Relaxed structures from a DFT study of interstitial H near the interface of SiO2 on Si0.75Ge0.25(110) strained to Si

They can include metastable forms and reference structures, such as a clean host or a free molecule. Learned potentials proposed many of the starting structures, and made any amorphous part.

A periodic cell (Ge48H13O146Si256, net moment 1 μB), relaxed in HSE06:
463
Lattice="10.8886 11.5491 0 -10.8886 11.5491 0 -0.1192 0.8476 31.2664" pbc="T T T"
Si 8.074 13.689 0.333
Si 1.469 4.088 0.544
Si 1.516 15.654 0.54
H -1.339 2.18 0.596
Si -2.901 6.07 0.6
Si -9.419 11.881 0.645
Si 1.505 11.88 0.614
Si -2.958 13.71 0.646
Si -2.923 17.625 0.639
Si 2.842 6.032 0.681
Si 1.479 7.918 0.672
Si -8.177 9.894 0.735
Si 2.749 9.898 0.715
Si 2.916 13.766 0.749
Si 2.881 17.591 0.672
Si 1.474 19.45 0.664
Si -4.172 8.024 0.839
Si -2.829 9.935 0.808
Si 8.072 9.921 0.798
Si 6.72 11.813 0.79
Si -8.011 13.761 0.785
Si 6.825 15.625 0.838
Si 6.705 8.026 0.856
Si -4.271 11.77 0.857
Si -4.204 15.683 0.851
Si 0.025 4.145 2.501
Si -1.389 6.043 2.46
Si 0.014 11.861 2.502
Si -1.385 13.757 2.457
Si 0.026 15.676 2.451
Si -1.39 17.576 2.468
Si 0.005 0.3 2.56
Ge 0.025 7.967 2.584
Si -1.345 9.938 2.613
Ge 0.018 19.505 2.576
Si -1.356 21.476 2.625
Si 4.019 6.041 2.715
Si -6.895 9.898 2.708
Si 4.029 9.933 2.688
Si 5.409 11.824 2.726
Si 4.075 17.564 2.692
Si -1.312 2.22 2.797
Ge -5.482 7.985 2.798
Ge 5.389 7.99 2.805
Si -5.547 11.797 2.789
Si -6.85 13.729 2.792
Si 4.073 13.727 2.76
Ge 5.474 15.637 2.782
Ge -5.488 15.671 2.822
Si 1.299 4.176 4.517
Si -2.677 6.053 4.494
Si 1.249 11.826 4.534
Si -2.724 13.746 4.461
Si 1.3 15.709 4.478
Si -2.684 17.593 4.495
Si 2.682 6.059 4.62
Si 1.32 7.96 4.614
Ge -2.697 9.914 4.598
Ge 2.672 9.921 4.63
Ge 8.187 9.904 4.61
Si -9.636 11.806 4.573
Si -4.102 11.845 4.616
Si 6.785 11.836 4.619
Si 8.146 13.747 4.639
Ge 2.635 13.75 4.624
Si 2.697 17.584 4.582
Si 1.319 19.48 4.606
Si 6.827 7.943 4.679
Si -4.054 7.95 4.677
Ge -8.226 9.891 4.658
Ge -8.278 13.75 4.654
Si -4.027 15.68 4.665
Si 6.863 15.694 4.685
Si -0.029 0.236 6.534
Ge -0.014 4.157 6.516
Si 4.094 6.049 6.513
Si -1.38 6.098 6.463
Si -0.014 7.989 6.548
Si -0.027 11.796 6.501
Ge -1.416 13.718 6.473
Ge -0.009 15.699 6.484
Si -1.384 17.636 6.46
Si 4.083 17.597 6.503
Si -0.014 19.521 6.544
Ge -1.402 2.167 6.596
Si -5.443 7.97 6.576
Si 5.443 7.976 6.579
Si -6.789 9.896 6.577
Si -1.368 9.895 6.576
Si 4.089 9.9 6.571
Si -5.422 11.809 6.561
Si 5.461 11.804 6.56
Ge -6.807 13.758 6.594
Ge 4.084 13.759 6.583
Si -5.412 15.696 6.559
Si 5.469 15.704 6.566
Si -1.367 21.431 6.584
Ge -2.756 6.067 8.421
Ge -2.758 17.613 8.418
Si 1.344 4.112 8.494
Ge 2.724 6.057 8.478
Si -4.132 8.01 8.526
Si 1.341 8.001 8.477
Si 6.756 8.009 8.529
Si -8.14 9.87 8.507
Si -2.736 9.901 8.492
Si 2.742 9.875 8.502
Si 8.154 9.897 8.499
Ge -9.532 11.813 8.487
Si -4.089 11.818 8.487
Ge 1.35 11.819 8.466
Si 6.797 11.813 8.491
Si -2.756 13.74 8.463
Si 8.123 13.74 8.541
Si -8.182 13.772 8.535
Si 2.707 13.772 8.524
Si -4.107 15.652 8.492
Si 1.339 15.657 8.475
Si 6.78 15.657 8.499
Ge 2.718 17.604 8.47
Si 1.34 19.549 8.475
Si -1.393 2.189 10.439
Si -0.006 4.086 10.419
Ge -1.337 6.064 10.398
Si 4.084 6.09 10.432
Si 0.023 8.024 10.429
Si -1.372 9.903 10.408
Ge -5.48 11.815 10.44
Si -0.032 11.821 10.431
Ge 5.406 11.812 10.442
Si -1.395 13.738 10.388
Si -0.007 15.634 10.403
Ge -1.338 17.613 10.394
Si 4.079 17.64 10.426
Si 0.021 19.574 10.429
Si -1.372 21.452 10.416
Si -0.031 23.369 10.448
Si -5.453 7.987 10.477
Si 5.435 7.989 10.48
Si -6.847 9.86 10.472
Si 4.037 9.86 10.47
Si -6.874 13.752 10.465
Si 4.014 13.752 10.457
Ge -5.468 15.675 10.456
Ge 5.417 15.678 10.457
Si 1.348 11.805 12.349
Si -2.753 13.744 12.312
Si 8.133 13.743 12.348
Si 1.322 15.651 12.344
Ge 2.677 17.619 12.347
Si 1.325 4.103 12.355
Ge -2.75 6.055 12.381
Ge 2.68 6.069 12.352
Si -4.141 7.994 12.432
Si 1.311 8.024 12.403
Si 6.747 7.995 12.436
Si -8.176 9.901 12.416
Ge -2.724 9.902 12.381
Si 2.71 9.901 12.415
Ge 8.164 9.903 12.388
Si -9.538 11.805 12.361
Si -4.11 11.838 12.396
Si 6.776 11.837 12.402
Si -8.207 13.737 12.392
Si 2.68 13.736 12.384
Si -4.102 15.644 12.408
Si 6.784 15.646 12.409
Ge -2.75 17.605 12.38
Si 1.309 19.574 12.403
Ge -1.363 13.768 14.242
Ge -1.364 2.218 14.269
Si 0.013 4.156 14.297
Si -1.353 6.066 14.302
Ge 4.104 6.069 14.33
Si -0.025 7.982 14.347
Si -5.467 11.828 14.314
Ge 0.019 11.781 14.337
Si 5.418 11.826 14.32
Si -6.829 13.722 14.296
Si 4.056 13.72 14.291
Si -5.462 15.622 14.321
Si 5.421 15.622 14.317
Si 0.012 15.705 14.288
Si -1.354 17.616 14.302
Ge 4.1 17.619 14.327
Si -0.026 19.532 14.348
Ge 0.019 23.331 14.347
Si -5.46 8.037 14.388
Si 5.429 8.037 14.393
Si -6.853 9.922 14.382
Si -1.401 9.864 14.369
Si 4.033 9.921 14.385
Si -1.402 21.414 14.376
Si 1.462 4.102 16.15
Si 1.458 15.65 16.144
Ge -2.81 6.057 16.187
Si -4.128 11.828 16.24
Si 6.756 11.826 16.249
Si -8.108 13.721 16.25
Si 2.776 13.719 16.244
Si -4.143 15.64 16.25
Si 6.742 15.64 16.242
Ge -2.808 17.608 16.191
Si 2.73 6.038 16.264
Si -2.81 9.909 16.252
Si 8.077 9.909 16.26
Si -9.53 11.852 16.33
Si 1.355 11.85 16.324
Ge -2.682 13.746 16.262
Ge 8.2 13.743 16.283
Si 2.724 17.588 16.26
Si -4.197 8.02 16.381
Ge 1.303 7.974 16.359
Si 6.691 8.021 16.39
Si -8.179 9.926 16.362
Si 2.708 9.926 16.367
Ge 1.301 19.525 16.36
Si -1.371 5.939 18.044
Si -1.367 17.489 18.049
Si 0.193 4.199 18.066
Si 0.197 15.748 18.067
Si -1.217 2.332 18.187
Si 4.04 5.984 18.199
Si -0.234 7.978 18.243
Si -1.482 9.977 18.164
Si -5.434 11.799 18.192
Si -0.033 11.817 18.248
Si 5.449 11.795 18.202
Si -6.768 13.731 18.193
Si 4.115 13.728 18.189
Si -1.215 13.881 18.172
Si -5.438 15.655 18.215
Si 5.442 15.653 18.198
Si 4.036 17.532 18.192
Si -0.232 19.529 18.249
Si -1.483 21.528 18.172
Si -0.031 23.365 18.253
Si -5.61 7.945 18.352
Si 5.28 7.947 18.365
Si -6.886 9.978 18.358
Si 3.995 9.978 18.371
O -2.288 5.5 19.346
H -7.687 13.72 19.369
H 3.194 13.726 19.363
O -2.243 14.303 19.388
O 8.655 14.308 19.412
O -2.283 17.048 19.35
O 1.046 4.346 19.483
O -4.456 11.739 19.514
O 6.424 11.732 19.527
O 6.39 15.641 19.549
O 1.053 15.89 19.483
O 3.118 5.964 19.558
O -2.364 10.121 19.553
O 8.525 10.128 19.561
O -10.029 11.588 19.616
O 0.856 11.594 19.614
O -4.493 15.647 19.57
O 3.125 17.508 19.558
O -7.759 10.281 19.734
O 3.123 10.289 19.747
O -4.811 7.685 19.787
O 6.081 7.687 19.8
Si -2.932 4.131 19.924
Si -2.92 15.675 19.927
Si 1.916 5.34 20.424
Si 1.925 16.882 20.427
Si 0.283 7.931 20.519
Si -3.472 10.871 20.45
Si 7.415 10.871 20.463
Si 0.293 19.476 20.525
Si -9.106 10.655 20.564
Si 1.77 10.661 20.57
O 1.027 6.562 20.989
O 1.078 9.263 20.979
O 1.036 18.105 20.991
O 1.092 20.808 20.983
H -1.033 7.96 21.181
H -1.019 19.506 21.194
Si -4.791 8.204 21.312
Si 6.102 8.199 21.328
O -4.259 9.729 21.279
O 6.643 9.722 21.298
O -2.69 4.16 21.492
O -2.82 11.901 21.508
O 8.061 11.906 21.518
O -2.635 15.684 21.49
O 2.495 4.521 21.676
O 2.505 16.064 21.68
O -8.908 11.47 21.932
O 1.949 11.47 21.945
O -6.263 8.223 22
O 4.627 8.224 22.008
O -3.9 7.234 22.273
O -3.904 18.774 22.293
O -7.79 13.661 22.574
O 3.076 13.652 22.589
O -5.942 15.54 22.58
O 4.947 15.518 22.594
Si -7.536 15.246 22.737
Si 3.351 15.234 22.749
Si -2.189 4.612 22.934
Si -2.177 16.15 22.944
O -1.716 6.168 23
Si -3.202 12.387 23.001
Si 7.699 12.384 23.019
O -4.288 13.57 23.002
O 6.61 13.565 23.042
O -1.716 17.708 23.014
Si -8.802 12.537 23.135
Si 2.066 12.529 23.157
O -0.94 3.715 23.39
O -0.939 15.262 23.447
Si -2.786 7.3 23.46
Si -2.793 18.825 23.488
O 0.707 1.7 23.592
Si -6.441 8.344 23.605
Si 4.444 8.344 23.613
O -2.472 8.894 23.621
O 0.689 13.235 23.638
Si -4.814 14.966 23.602
Si 6.08 14.967 23.625
O -2.471 20.416 23.66
O -3.526 4.384 23.841
O -3.893 11.171 23.773
O 7.024 11.162 23.795
O -1.87 12.821 23.776
O 9.041 12.819 23.774
O -3.532 15.928 23.823
O -7.669 9.301 23.977
O 3.213 9.296 23.984
Si -0.673 2.304 24.139
O 4.099 6.878 24.225
O -5.059 8.917 24.237
O 5.824 8.919 24.246
Si -0.695 13.838 24.179
O 4.105 18.428 24.221
O 2.931 4.055 24.268
O 2.929 15.594 24.279
Si -3.661 9.72 24.392
Si 7.23 9.708 24.414
O -8.214 11.793 24.45
O 2.664 11.778 24.464
O 0.788 10.06 24.841
H 0.385 20.758 24.813
O 0.794 21.622 24.813
H 0.363 9.206 24.918
O -3.048 6.901 25.028
Si -8.501 10.281 24.96
Si 2.383 10.267 24.977
O -5.56 14.809 25.041
O -3.063 18.405 25.049
O 5.334 14.828 25.064
Si -7.001 15.347 25.557
Si 3.884 15.346 25.573
O -0.736 2.591 25.739
Si 3.589 18.25 25.749
Si 3.607 6.696 25.761
O -0.789 14.094 25.784
O 1.985 18.498 25.843
O 2.005 6.934 25.892
O -3.285 9.932 25.947
O 7.592 9.911 25.973
O -0.585 7.252 26.118
O -0.61 18.713 26.143
O -1.745 4.965 26.273
O 4.016 5.231 26.305
Si -2.055 6.547 26.257
O -1.832 16.441 26.337
O 3.985 16.787 26.311
Si -2.089 18.034 26.291
O -8.024 10.042 26.494
O 2.87 10.019 26.507
H 6.696 12.245 26.515
H -4.193 12.261 26.5
O -7.652 14.248 26.526
O 3.252 14.226 26.534
O -6.554 7.846 26.595
O 4.367 7.841 26.594
Si -1.453 3.494 26.872
Si 0.799 18.588 26.934
Si 0.795 7.05 26.951
Si -4.11 10.883 26.982
Si 6.777 10.871 27.006
Si -1.443 14.999 26.955
O -5.576 10.272 27.15
O 5.309 10.27 27.191
Si -6.824 9.289 27.274
Si 4.072 9.271 27.29
O 8.004 14.447 27.358
O -2.741 7.08 27.612
O -2.774 14.361 27.633
O -2.771 18.59 27.641
O -9.531 12.856 27.812
O 1.322 12.866 27.78
O 0.774 5.768 27.904
O 1.035 8.302 27.929
Si 2.609 13.818 27.945
Si -8.272 13.851 27.949
O 0.87 17.319 27.9
O 1.03 19.857 27.891
O -0.517 3.593 28.199
O -0.432 15.155 28.211
O -3.408 10.838 28.436
O 7.49 10.833 28.455
O -1.039 12.02 28.567
O 9.861 12.013 28.568
O 2.094 3.645 28.69
O -1.192 9.421 28.732
Si 7.238 14.941 28.698
O 2.15 15.176 28.703
O -1.181 20.96 28.714
Si 0.702 4.457 28.819
O -3.651 4.99 28.763
O -7.031 8.936 28.844
O 5.704 14.457 28.785
Si 0.78 16.018 28.824
Si -3.494 6.571 28.939
O 3.861 8.887 28.852
O 3.641 12.992 28.887
O -7.169 13.084 28.853
O -3.509 16.509 28.943
Si -10.357 12.118 28.981
Si 0.523 12.126 28.969
Si -3.443 14.913 29.002
Si -3.47 18.105 29.005
O -4.968 7.225 29.059
Si 0.37 9.192 29.082
O 1.114 10.628 29.135
Si -1.962 10.797 29.1
Si 8.943 10.783 29.101
O -4.968 14.412 29.092
O -4.977 18.692 29.1
Si 0.38 20.728 29.067
O 1.118 22.166 29.146
Si -6.13 8.031 29.845
Si 4.766 13.662 29.837
Si 4.756 7.985 29.862
Si -6.106 13.647 29.928
O 8.023 14.349 29.964
O -2.586 6.914 30.251
O -2.593 14.467 30.319
O -2.58 18.536 30.301
O 0.499 4.84 30.381
O -10.243 12.868 30.415
O 0.656 12.877 30.399
O 0.554 16.417 30.375
O 0.511 20.058 30.528
O 0.488 8.543 30.552
O 3.785 18.552 30.636
O 3.763 6.981 30.659
O -2.054 10.898 30.701
O 8.876 10.851 30.707
O 5.625 12.604 30.7
H 3.582 10.77 30.847
O -5.393 12.489 30.799
O -5.392 9.018 30.885
O 5.501 8.987 30.883
H -7.351 10.785 30.863
O -6.919 14.629 30.922
O 4 14.639 30.876
H 5.714 16.501 30.995
H -5.3 16.576 31.004

A periodic cell (Ge48H13O146Si256, charge -1), relaxed in HSE06:
463
Lattice="10.8886 11.5491 0 -10.8886 11.5491 0 -0.1192 0.8476 31.2664" pbc="T T T"
H -1.275 2.868 0.119
Si 8.261 13.802 0.425
Si 1.469 4.103 0.552
Si -2.914 6.066 0.627
Si 1.511 11.881 0.623
Si 1.511 15.652 0.557
Si -2.928 17.649 0.645
Si 2.848 6.036 0.694
Si 1.483 7.922 0.683
Si -8.185 9.902 0.741
Si 2.756 9.901 0.726
Si -9.436 11.887 0.659
Si -2.962 13.722 0.654
Si 2.873 17.59 0.69
Si 1.472 19.453 0.675
Si -4.169 8.022 0.845
Si -2.835 9.938 0.814
Si 8.057 9.98 0.802
Si 6.775 11.929 0.762
Si -8.021 13.765 0.783
Si 2.917 13.77 0.765
Si 6.814 15.613 0.831
Si 6.714 8.064 0.855
Si -4.268 11.778 0.862
Si -4.203 15.7 0.858
Si -0.019 4.086 2.479
Si -1.383 6.023 2.463
Si 0.011 11.861 2.504
Si -1.387 13.759 2.463
Si 0.017 15.682 2.459
Si -1.393 17.585 2.472
Si -0.037 0.353 2.555
Si -1.49 2.209 2.59
Ge 0.018 7.957 2.586
Si -1.345 9.934 2.616
Ge 0.006 19.52 2.579
Si -1.357 21.499 2.62
Si 4.025 6.055 2.722
Si -6.902 9.904 2.712
Si 4.052 9.956 2.688
Si 5.45 11.837 2.707
Si 4.075 17.563 2.705
Ge -5.491 7.992 2.796
Ge 5.396 8.002 2.804
Si -5.553 11.803 2.79
Si -6.856 13.736 2.79
Si 4.089 13.725 2.768
Ge 5.479 15.644 2.778
Ge -5.493 15.677 2.825
Si 1.277 4.172 4.483
Si -2.681 6.041 4.49
Si 1.25 11.828 4.535
Si -2.728 13.747 4.464
Si 1.301 15.711 4.48
Si -2.688 17.6 4.497
Si 2.667 6.051 4.613
Si 1.323 7.964 4.609
Ge -2.702 9.911 4.598
Ge 2.679 9.925 4.621
Ge 8.186 9.918 4.606
Si -9.655 11.819 4.552
Si -4.105 11.844 4.615
Si 6.786 11.851 4.625
Si 8.179 13.734 4.596
Ge 2.636 13.751 4.619
Si 2.691 17.592 4.586
Si 1.313 19.488 4.606
Si -4.055 7.944 4.671
Si 6.83 7.955 4.678
Ge -8.242 9.907 4.656
Ge -8.287 13.756 4.651
Si -4.029 15.684 4.666
Si 6.871 15.671 4.681
Si -0.03 0.244 6.527
Ge -0.014 4.153 6.502
Si -1.38 6.096 6.456
Si 4.087 6.05 6.505
Si -0.014 7.989 6.543
Si -0.029 11.796 6.5
Ge -1.416 13.72 6.473
Ge -0.01 15.701 6.484
Si -1.384 17.64 6.459
Si 4.084 17.597 6.502
Si -0.017 19.529 6.544
Ge -1.412 2.168 6.571
Si -5.447 7.973 6.569
Si 5.438 7.977 6.573
Si -6.796 9.898 6.571
Si -1.37 9.894 6.574
Si 4.087 9.904 6.569
Si -5.428 11.811 6.559
Si 5.459 11.806 6.558
Ge -6.812 13.761 6.588
Ge 4.083 13.761 6.582
Si -5.417 15.698 6.558
Si 5.473 15.704 6.557
Si -1.369 21.439 6.58
Ge -2.756 6.068 8.414
Ge -2.76 17.616 8.416
Si 1.34 4.113 8.483
Ge 2.722 6.056 8.474
Si -4.134 8.01 8.521
Si 1.339 8.002 8.474
Si 6.753 8.013 8.524
Si -8.141 9.873 8.505
Si -2.738 9.902 8.49
Si 2.74 9.875 8.5
Si 8.152 9.901 8.495
Ge -9.533 11.814 8.479
Si -4.091 11.819 8.483
Ge 1.35 11.82 8.465
Si 6.796 11.818 8.488
Si -2.758 13.742 8.461
Si 8.128 13.742 8.524
Si -8.183 13.774 8.532
Si 2.707 13.774 8.522
Si -4.109 15.654 8.489
Si 1.339 15.659 8.475
Si 6.779 15.656 8.493
Ge 2.718 17.606 8.468
Si 1.34 19.551 8.473
Si -1.395 2.19 10.429
Si -0.007 4.086 10.411
Ge -1.339 6.064 10.392
Si 4.083 6.092 10.427
Si 0.021 8.024 10.427
Si -1.373 9.904 10.406
Si -10.919 11.822 10.442
Ge -5.48 11.816 10.438
Si -0.033 11.822 10.429
Ge 5.407 11.814 10.44
Si -1.396 13.739 10.386
Si -0.008 15.636 10.402
Ge -1.339 17.616 10.391
Si 4.079 17.64 10.424
Si 0.021 19.576 10.426
Si -1.374 21.454 10.412
Si -5.452 7.988 10.475
Si 5.435 7.991 10.477
Si -6.847 9.861 10.47
Si 4.036 9.862 10.467
Si -6.875 13.754 10.462
Si 4.013 13.754 10.457
Ge -5.468 15.676 10.454
Ge 5.418 15.678 10.454
Si 1.323 4.104 12.349
Ge 2.68 6.069 12.348
Si 1.348 11.806 12.348
Si -2.753 13.745 12.311
Si 8.134 13.744 12.341
Si 1.322 15.652 12.343
Ge 2.677 17.62 12.345
Ge -2.749 6.055 12.378
Si -4.141 7.994 12.43
Si 1.31 8.025 12.4
Si 6.747 7.997 12.433
Si -8.176 9.902 12.414
Ge -2.724 9.902 12.38
Si 2.71 9.902 12.413
Ge 8.164 9.904 12.385
Si -9.539 11.805 12.356
Si -4.11 11.839 12.395
Si 6.775 11.838 12.4
Si -8.208 13.738 12.389
Si 2.68 13.738 12.384
Si -4.103 15.646 12.406
Si 6.783 15.646 12.408
Ge -2.75 17.607 12.378
Si 1.309 19.576 12.401
Ge -1.363 13.768 14.241
Ge -1.363 2.219 14.264
Si 0.013 4.156 14.293
Si -1.353 6.066 14.3
Ge 4.104 6.069 14.327
Si -0.024 7.982 14.346
Si -5.467 11.828 14.314
Ge 0.02 11.781 14.337
Si 5.419 11.827 14.319
Si -6.83 13.722 14.294
Si 4.056 13.721 14.291
Si -5.462 15.622 14.319
Si 5.422 15.622 14.317
Si 0.013 15.706 14.287
Si -1.354 17.616 14.3
Ge 4.1 17.619 14.325
Si -0.025 19.533 14.347
Ge 0.021 23.331 14.344
Si -5.46 8.037 14.387
Si 5.43 8.038 14.392
Si -6.853 9.922 14.381
Si -1.401 9.864 14.37
Si 4.033 9.922 14.384
Si -1.402 21.415 14.374
Si 1.463 4.102 16.146
Si 1.46 15.65 16.144
Ge -2.81 6.058 16.186
Si -4.128 11.828 16.241
Si 6.757 11.826 16.248
Si -8.107 13.721 16.249
Si 2.779 13.719 16.246
Si -4.143 15.64 16.248
Si 6.743 15.64 16.244
Ge -2.808 17.608 16.19
Si 2.731 6.039 16.263
Si -2.81 9.909 16.254
Si 8.078 9.909 16.258
Si -9.529 11.852 16.328
Si 1.357 11.851 16.324
Ge -2.682 13.745 16.261
Ge 8.202 13.743 16.278
Si 2.728 17.588 16.261
Si -4.198 8.021 16.383
Ge 1.304 7.974 16.359
Si 6.691 8.021 16.389
Si -8.177 9.926 16.364
Si 2.71 9.926 16.369
Ge 1.303 19.524 16.358
Si -1.371 5.939 18.043
Si -1.367 17.488 18.047
Si 0.192 4.199 18.06
Si 0.197 15.748 18.064
Si -1.216 2.331 18.181
Si 4.042 5.984 18.197
Si -0.234 7.977 18.243
Si -1.482 9.978 18.166
Si -5.434 11.797 18.194
Si -0.031 11.816 18.247
Si 5.453 11.796 18.203
Si -6.767 13.731 18.193
Si 4.119 13.729 18.191
Si -1.214 13.88 18.17
Si -5.436 15.655 18.213
Si 5.447 15.654 18.204
Si 4.039 17.531 18.195
Si -0.231 19.527 18.246
Si -1.48 21.528 18.168
Si -0.029 23.365 18.251
Si -5.608 7.945 18.357
Si 5.281 7.948 18.366
Si -6.887 9.978 18.363
Si 3.997 9.98 18.373
O -2.284 5.499 19.347
H -7.685 13.722 19.369
H 3.199 13.725 19.366
O -2.242 14.302 19.388
O 8.656 14.306 19.408
O -2.28 17.047 19.351
O 1.045 4.345 19.478
O -4.458 11.735 19.519
O 6.43 11.733 19.528
O 1.052 15.889 19.483
O 3.12 5.961 19.557
O -2.359 10.128 19.558
O 8.531 10.128 19.56
O -10.03 11.588 19.616
O 0.855 11.593 19.615
O -4.491 15.647 19.569
O 6.395 15.642 19.556
O 3.124 17.506 19.56
O -7.758 10.286 19.739
O 3.125 10.292 19.75
O -4.808 7.684 19.792
O 6.084 7.686 19.801
Si -2.925 4.129 19.927
Si -2.918 15.674 19.927
Si 1.917 5.336 20.421
Si 1.923 16.881 20.427
Si 0.284 7.927 20.519
Si -3.471 10.872 20.456
Si 7.422 10.872 20.462
Si 0.291 19.475 20.521
Si -9.109 10.655 20.566
Si 1.769 10.66 20.572
O 1.03 6.558 20.988
O 1.081 9.26 20.977
O 1.033 18.104 20.989
O 1.092 20.806 20.979
H -1.029 7.955 21.186
H -1.021 19.506 21.191
Si -4.787 8.2 21.319
Si 6.108 8.2 21.328
O -4.251 9.724 21.284
O 6.649 9.722 21.295
O -2.668 4.153 21.492
O -2.826 11.905 21.515
O 8.071 11.904 21.519
O -2.634 15.681 21.49
O 2.494 4.51 21.669
O 2.501 16.063 21.68
O -8.921 11.466 21.938
O 1.943 11.468 21.948
O -6.26 8.222 22.002
O 4.634 8.228 22.008
O -3.899 7.228 22.281
O -3.897 18.775 22.293
O -7.798 13.651 22.577
O 3.069 13.651 22.585
O -5.947 15.528 22.575
O 4.945 15.511 22.587
Si -7.541 15.237 22.735
Si 3.349 15.232 22.748
Si -2.185 4.605 22.942
Si -2.179 16.149 22.944
O -1.716 6.162 23.011
Si -3.204 12.383 23.012
Si 7.702 12.381 23.019
O -4.29 13.567 23.023
O 6.611 13.56 23.031
O -1.713 17.706 23.012
Si -8.81 12.529 23.146
Si 2.062 12.528 23.16
O -0.941 3.708 23.41
Si -2.79 7.288 23.477
O -0.946 15.258 23.45
Si -2.788 18.826 23.49
O 0.702 1.692 23.609
Si -6.442 8.338 23.608
Si 4.451 8.345 23.614
O -2.472 8.881 23.637
O 0.686 13.234 23.642
Si -4.819 14.969 23.608
Si 6.078 14.959 23.619
O -2.465 20.416 23.66
O -3.531 4.379 23.833
O -3.892 11.162 23.777
O 7.022 11.157 23.788
O -1.871 12.815 23.784
O 9.038 12.816 23.784
O -3.538 15.934 23.819
O -7.669 9.297 23.978
O 3.226 9.304 23.985
Si -0.677 2.297 24.163
O 4.101 6.878 24.22
O -5.06 8.91 24.24
O 5.835 8.912 24.248
Si -0.698 13.836 24.187
O 4.098 18.42 24.214
O 2.922 4.053 24.261
O 2.931 15.592 24.278
Si -3.661 9.712 24.402
Si 7.237 9.708 24.417
O -8.215 11.782 24.455
O 2.665 11.78 24.465
O 0.796 10.057 24.834
O 0.796 21.615 24.825
H 0.373 9.203 24.916
H 0.375 20.759 24.889
O -3.059 6.882 25.04
Si -8.498 10.271 24.971
Si 2.389 10.268 24.98
O -5.565 14.83 25.046
O 5.332 14.815 25.055
O -3.054 18.405 25.051
Si 3.886 15.338 25.573
Si -7.016 15.351 25.557
Si 3.595 18.243 25.748
O -0.741 2.576 25.76
Si 3.59 6.706 25.752
O -0.792 14.095 25.79
O 1.99 6.976 25.855
O 1.992 18.494 25.857
O -3.285 9.927 25.955
O 7.603 9.917 25.972
O -0.607 7.238 26.127
O -0.603 18.717 26.144
O -1.758 4.938 26.283
O 3.977 5.237 26.303
Si -2.071 6.519 26.276
O -1.826 16.443 26.34
O 3.994 16.78 26.306
Si -2.083 18.037 26.297
O -8.014 10.025 26.5
O 2.873 10.022 26.51
H 6.698 12.245 26.518
H -4.195 12.256 26.5
O -7.652 14.235 26.514
O 3.249 14.222 26.529
O -6.533 7.84 26.578
O 4.359 7.84 26.59
Si -1.452 3.478 26.908
Si 0.79 7.048 26.934
Si 0.803 18.589 26.945
Si -4.108 10.882 26.991
Si 6.785 10.872 27.011
Si -1.442 15.002 26.964
O -5.572 10.267 27.16
O 5.318 10.262 27.181
Si -6.811 9.271 27.279
Si 4.076 9.271 27.292
O 8.025 14.417 27.417
O -2.764 7.036 27.631
O -2.775 14.366 27.639
O -2.766 18.595 27.644
O 0.819 5.737 27.837
O -9.52 12.842 27.811
O 1.332 12.867 27.787
O 1.022 8.284 27.933
Si -8.261 13.835 27.945
O 0.858 17.323 27.912
O 1.031 19.862 27.896
Si 2.618 13.822 27.951
O -0.492 3.595 28.215
O -0.431 15.155 28.218
O -3.401 10.846 28.44
O 7.495 10.83 28.457
O -1.031 12.019 28.573
O 9.871 12.007 28.564
O 2.119 3.631 28.685
O -1.191 9.422 28.738
O 2.152 15.185 28.693
O -1.179 20.962 28.721
Si 0.739 4.463 28.806
O -7.012 8.893 28.84
O -7.15 13.072 28.841
O 5.718 14.491 28.813
Si 7.29 14.879 28.797
Si 0.78 16.019 28.834
O -3.522 4.934 28.884
O 3.864 8.889 28.852
O 3.658 13.011 28.887
O -3.508 16.517 28.939
Si -3.476 6.527 28.987
Si -10.351 12.116 28.987
Si 0.533 12.122 28.972
Si -3.444 14.922 29.01
Si -3.469 18.113 29.011
O -4.978 7.134 29.076
Si 0.371 9.186 29.086
O 1.12 10.62 29.122
Si -1.956 10.798 29.109
Si 8.947 10.789 29.113
O -4.969 14.421 29.097
O -4.975 18.701 29.1
Si 0.38 20.729 29.078
O 1.125 22.164 29.155
Si -6.118 7.984 29.85
Si 4.76 7.994 29.87
Si -6.104 13.645 29.93
Si 4.774 13.688 29.853
O 7.995 14.184 30.045
O 0.576 4.916 30.345
O -2.586 6.964 30.279
O -2.594 14.479 30.326
O -2.579 18.542 30.305
O -10.234 12.871 30.414
O 0.666 12.869 30.402
O 0.556 16.411 30.385
O 0.515 20.053 30.534
O 0.497 8.548 30.558
O 3.771 18.541 30.65
O 3.769 6.991 30.668
O 8.882 10.849 30.715
O -2.054 10.903 30.708
O 5.604 12.621 30.727
H 3.576 10.775 30.848
O -5.383 12.49 30.798
O -5.369 8.987 30.866
O 5.506 9.001 30.881
H -7.353 10.78 30.873
O -6.926 14.619 30.92
O 3.975 14.662 30.872
H 5.688 16.547 31.007
H -5.3 16.58 31.01
